Relaxed structures: IrO2 on GaP(110)

The contact is strained to fit the semiconductor's face, in one or more orientations, and the learned potential PET-MAD chose the terminations. DFT then relaxed each cell, with the semiconductor's middle held.

A periodic cell with two interfaces (Ga30Ir18O46P30), relaxed in r2SCAN:
124
Lattice="0 5.45 0 -7.7075 0 0 -0.7863 -1.4417 43.934" pbc="T T T"
Ga -5.781 2.725 0
Ga -1.927 2.725 0
P -3.854 4.088 0
P 0 4.088 0
Ga -7.707 0 1.927
Ga -3.854 0 1.927
P -5.781 1.363 1.927
P -1.927 1.363 1.927
Ga -5.781 2.725 3.854
Ga -1.927 2.725 3.854
P -7.707 4.088 3.854
P -3.854 4.088 3.854
Ga -7.707 -0.001 5.783
Ga -3.858 -0.002 5.785
P -5.783 1.361 5.784
P -1.928 1.361 5.772
Ga -5.788 2.721 7.718
Ga -1.926 2.729 7.693
P -7.703 4.091 7.71
P -3.866 4.077 7.704
Ga -7.676 0.004 9.647
Ga -3.901 0.013 9.612
P -1.945 1.296 9.563
P -5.78 1.403 9.681
Ga -1.979 2.774 11.333
P -7.712 3.956 11.469
P -3.813 4.172 11.557
Ga -5.698 2.736 11.671
O -0.34 4.644 12.864
O -2.19 2.025 13.022
Ga -3.928 -0.197 13.678
P -5.594 1.38 13.653
Ga -6.828 4.92 14.219
P -1.95 2.026 14.527
O -5.159 4.136 14.636
O -2.621 0.623 14.883
O -0.481 2.168 14.852
O -5.454 1.599 15.311
O -2.724 3.178 15.258
O -7.809 -0.438 15.701
Ir -4.583 3.131 16.338
Ir -7.172 1.312 16.465
Ir -1.953 4.866 16.456
O -6.364 2.989 17.213
O -3.78 4.721 17.232
O -1.222 1.027 17.341
O -6.325 0.222 17.841
O -3.795 2.006 17.794
O -1.202 3.771 17.842
Ir -4.552 0.383 18.67
Ir -2.007 2.196 18.708
Ir -7.119 4.03 18.684
O -7.906 2.403 19.546
O -5.341 4.23 19.542
O -2.785 0.588 19.553
O -7.908 -0.33 20.097
O -5.335 1.494 20.08
O -2.779 3.324 20.09
Ir -7.119 1.288 20.947
Ir -4.557 3.109 20.947
Ir -1.986 -0.524 20.952
O -1.195 1.086 21.814
O -6.333 2.896 21.814
O -3.767 4.713 21.818
O -3.766 1.989 22.349
O -6.332 0.173 22.355
O -1.195 3.811 22.354
Ir -4.552 0.379 23.22
Ir -1.987 2.204 23.217
Ir -7.121 4.015 23.22
O -2.769 0.594 24.078
O -7.921 2.413 24.085
O -5.335 4.211 24.081
O -7.92 -0.311 24.617
O -5.34 1.5 24.614
O -2.771 3.318 24.622
Ir -1.993 -0.511 25.483
Ir -7.132 1.296 25.471
Ir -4.544 3.1 25.493
O -3.761 -0.705 26.314
O -6.341 2.872 26.329
O -1.208 1.099 26.392
O -6.311 0.151 26.812
O -3.772 2.023 26.943
O -1.217 3.869 26.926
Ir -4.58 0.338 27.725
Ir -7.083 4.007 27.685
Ir -1.941 2.264 27.799
O -5.231 3.979 28.477
O -2.82 0.592 28.821
O -7.838 2.466 28.823
O -7.825 -0.188 29.298
O -5.52 1.107 29.469
O -2.299 3.619 29.537
P -2.968 -0.448 29.959
P -6.709 0.477 30.208
Ga -8.218 3.535 30.294
Ga -4.825 3.676 30.25
O -6.358 -0.937 30.968
O -2.127 0.029 31.183
P -4.589 2.499 32.288
Ga -6.666 1.39 32.414
Ga -2.615 1.27 32.524
P -0.817 2.74 32.468
Ga -4.633 3.963 34.196
P -6.546 -0.082 34.257
P -2.731 -0.094 34.394
Ga -0.784 4.074 34.371
Ga -6.544 1.267 36.204
P -0.774 2.629 36.234
P -4.648 2.665 36.197
Ga -2.732 1.303 36.272
P -6.564 -0.076 38.148
Ga -4.645 4.009 38.144
P -2.711 -0.086 38.169
Ga -0.777 4.003 38.152
Ga -6.567 1.283 40.08
Ga -2.713 1.283 40.08
P -4.64 2.646 40.08
P -0.786 2.646 40.08
P -6.567 -0.079 42.007
P -2.713 -0.079 42.007
Ga -4.64 4.008 42.007
Ga -0.786 4.008 42.007
